Relaxed crystal structures

Li2PdN (P6/mmm), relaxed in r2SCAN:
{"group": "P6/mmm", "cell": {"a": 3.759, "c": 3.85}, "sites": [["Li", "2c", "1/3", "2/3", 0], ["Pd", "1b", 0, 0, 0.5], ["N", "1a", 0, 0, 0]]}
